Relaxed surfaces of Ta4PC3 (P63/mmc)

Miller indices refer to the conventional cell with roughly a = 3.2 Å, c = 21.6 Å. A slab's termination, or an adsorbate's site, needn't be the most stable one. Unless it was free, the lattice is the bulk crystal's, which may come from another functional.

A (0001) slab (12 C, 4 P and 16 Ta atoms), relaxed in r2SCAN+rVV10:
32
Lattice="3.2024 0 0 0 5.5467 0 0 0 36.7959" pbc="T T F"
P 1.601 1.023 7.454
Ta 0 0 9.148
Ta 1.601 2.74 9.216
C 0 1.825 10.342
C 1.601 4.631 10.366
Ta 1.601 0.909 11.61
Ta 0 3.696 11.616
C 1.601 2.773 12.926
C 0 5.539 12.921
Ta 0 1.85 14.235
Ta 1.601 4.617 14.241
C 1.601 0.92 15.454
C 0 3.694 15.456
Ta 1.601 2.769 16.662
Ta 0 5.541 16.659
P 0 1.846 18.397
P 1.601 4.619 18.399
Ta 1.601 2.767 20.137
Ta 0 5.543 20.134
C 1.601 0.921 21.34
C 0 3.693 21.342
Ta 0 1.844 22.555
Ta 1.601 4.624 22.561
C 1.601 2.766 23.875
C 0 5.546 23.87
Ta 1.601 0.923 25.18
Ta 0 3.683 25.186
C 0 1.858 26.43
C 1.601 4.599 26.454
Ta 1.601 2.773 27.648
Ta 0 5.513 27.579
P 0 3.796 29.342

A (0001) slab (6 C, 2 P and 8 Ta atoms), relaxed in r2SCAN+rVV10 with the first 8 atoms held:
16
Lattice="3.2024 0 0 -1.6012 2.7734 0 0 0 35.0521" pbc="T T F"
C 0 0 12.924
Ta 0 1.849 14.247
C 1.601 0.924 15.459
Ta 0 0 16.654
P 0 1.849 18.398
Ta 0 0 20.142
C 1.601 0.924 21.337
Ta 0 1.849 22.548
P 1.601 0.924 7.379
Ta 0 0 9.17
C 0 1.849 10.358
Ta 1.601 0.924 11.63
C 0 0 23.859
Ta 1.601 0.924 25.173
C 0 1.849 26.452
Ta 0 0 27.576

A (10-10) slab (24 C, 8 P and 32 Ta atoms), relaxed in r2SCAN+rVV10 with the first 40 atoms held:
64
Lattice="3.2024 0 0 0 21.8959 0 0 0 30.6157" pbc="T T F"
Ta 1.601 1.323 12.072
Ta 1.601 9.625 12.072
C 1.601 13.483 12.072
C 1.601 19.361 12.072
C 0 2.535 12.997
C 0 8.413 12.997
Ta 0 12.271 12.997
P 0 16.422 12.997
Ta 0 20.572 12.997
C 1.601 0 13.921
Ta 1.601 3.73 13.921
Ta 1.601 7.218 13.921
C 1.601 10.948 13.921
Ta 1.601 14.678 13.921
Ta 1.601 18.166 13.921
Ta 0 1.323 14.846
P 0 5.474 14.846
Ta 0 9.625 14.846
C 0 13.483 14.846
C 0 19.361 14.846
C 1.601 2.535 15.77
C 1.601 8.413 15.77
Ta 1.601 12.271 15.77
P 1.601 16.422 15.77
Ta 1.601 20.572 15.77
C 0 0 16.695
Ta 0 3.73 16.695
Ta 0 7.218 16.695
C 0 10.948 16.695
Ta 0 14.678 16.695
Ta 0 18.166 16.695
Ta 1.601 1.323 17.619
P 1.601 5.474 17.619
Ta 1.601 9.625 17.619
C 1.601 13.483 17.619
C 1.601 19.361 17.619
C 0 2.535 18.543
C 0 8.413 18.543
Ta 0 12.271 18.543
Ta 0 20.572 18.543
P 0 16.422 7.325
Ta 1.601 14.721 8.552
Ta 1.601 18.123 8.552
C 0 13.431 9.228
C 0 19.413 9.228
P 1.601 16.422 10.229
Ta 1.601 12.28 10.365
Ta 1.601 20.564 10.365
C 0 0.065 11.112
C 0 10.883 11.112
Ta 0 14.704 11.184
Ta 0 18.139 11.184
Ta 1.601 3.756 19.432
Ta 1.601 7.192 19.432
C 1.601 11.013 19.504
C 1.601 21.831 19.504
Ta 0 1.332 20.25
Ta 0 9.616 20.25
P 0 5.474 20.387
C 1.601 2.483 21.387
C 1.601 8.465 21.387
Ta 0 3.773 22.064
Ta 0 7.175 22.064
P 1.601 5.474 23.291

A (10-11) slab (24 C, 8 P and 32 Ta atoms), relaxed in r2SCAN+rVV10 with the first 41 atoms held:
64
Lattice="3.2024 0 0 1.6012 22.0708 0 0 0 30.7306" pbc="T T F"
Ta 1.601 0.5 11.754
P 1.601 15.711 11.817
C 3.202 10.164 12.046
Ta 1.601 19.829 12.338
Ta 3.202 13.865 12.515
C 3.202 1.585 12.823
Ta 1.601 8.735 12.797
Ta 3.202 17.325 12.953
C 1.601 12.563 13.281
C 3.202 21.025 13.421
C 3.202 7.417 13.562
Ta 1.601 2.655 13.89
Ta 3.202 11.245 14.046
C 1.601 18.395 14.02
Ta 1.601 6.115 14.328
Ta 3.202 0.151 14.505
P 3.202 15.362 14.568
C 1.601 9.816 14.797
P 3.202 4.269 15.026
Ta 3.202 19.48 15.089
Ta 1.601 13.516 15.266
Ta 3.202 8.387 15.548
C 1.601 1.237 15.574
Ta 1.601 16.976 15.704
C 3.202 12.214 16.033
C 1.601 20.677 16.173
C 1.601 7.069 16.313
Ta 3.202 2.307 16.642
Ta 1.601 10.896 16.798
C 3.202 18.046 16.772
Ta 3.202 5.767 17.08
P 1.601 15.014 17.319
Ta 3.202 21.874 17.256
C 3.202 9.467 17.549
P 1.601 3.92 17.778
Ta 1.601 19.132 17.841
Ta 3.202 13.168 18.017
C 3.202 0.888 18.326
Ta 1.601 8.038 18.299
C 1.601 11.866 18.784
C 3.202 20.328 18.924
Ta 3.203 18.121 7.768
C 1.601 19.259 8.512
P 3.202 15.925 8.758
Ta 3.203 20.235 9.791
Ta 1.601 14.207 9.938
Ta 1.601 17.607 10.159
C 3.203 12.854 10.433
C 1.601 21.498 10.646
C 3.203 18.746 11.258
Ta 1.601 11.599 11.435
C 3.202 6.729 19.059
Ta 1.601 1.996 19.364
Ta 3.202 10.415 19.398
Ta 1.601 5.396 19.789
Ta 1.601 21.577 19.876
C 1.601 9.149 20.298
P 3.202 3.579 20.522
Ta 3.202 7.684 20.909
C 1.601 0.494 21.147
C 1.601 6.415 21.899
Ta 3.202 1.691 21.984
Ta 3.203 5.056 22.401
P 1.601 3.212 23.41

A (10-12) slab (24 C, 8 P and 32 Ta atoms), relaxed in r2SCAN+rVV10 with the first 38 atoms held:
64
Lattice="3.2024 0 0 0 22.5875 0 0 0 30.1743" pbc="T T F"
Ta 0 12.867 11.97
C 0 6.34 12.224
Ta 0 21.6 12.276
Ta 1.601 18.807 12.522
C 1.601 11.481 12.573
Ta 1.601 4.954 12.827
Ta 0 16.247 12.827
Ta 0 10.079 13.172
P 0 3.036 13.295
C 1.601 22.547 13.469
C 1.601 8.57 13.743
C 0 19.863 13.743
C 1.601 17.179 14.017
P 0 14.103 14.191
Ta 0 7.06 14.314
Ta 0 0.892 14.659
Ta 1.601 12.186 14.659
C 1.601 5.658 14.913
Ta 1.601 20.919 14.964
Ta 0 18.126 15.21
C 0 10.8 15.261
Ta 0 4.273 15.515
Ta 1.601 15.566 15.515
Ta 1.601 9.398 15.86
P 1.601 2.355 15.983
C 0 21.866 16.158
C 0 7.889 16.431
C 1.601 19.182 16.431
C 0 16.498 16.705
P 1.601 13.422 16.879
Ta 1.601 6.379 17.003
Ta 1.601 0.211 17.347
Ta 0 11.505 17.347
C 0 4.977 17.601
Ta 0 20.238 17.652
C 1.601 10.119 17.95
Ta 1.601 17.445 17.899
Ta 1.601 3.591 18.204
Ta 0 17.665 7.778
P 0 15.356 8.474
C 1.601 18.703 8.653
Ta 1.601 13.477 9.416
C 0 12.085 9.765
Ta 0 19.517 10.048
Ta 1.601 16.861 10.08
Ta 1.601 10.734 10.622
C 1.601 20.669 11.046
C 0 9.205 11.054
C 0 17.859 11.318
P 1.601 14.751 11.429
Ta 1.601 7.856 11.8
Ta 0 8.602 18.374
P 0 1.707 18.745
C 1.601 21.187 18.856
C 1.601 7.253 19.12
C 0 18.376 19.128
Ta 0 5.724 19.553
Ta 1.601 19.529 20.126
Ta 0 22.185 20.095
C 1.601 4.373 20.41
Ta 0 2.981 20.759
C 0 20.342 21.521
P 1.601 1.102 21.701
Ta 1.601 21.381 22.396
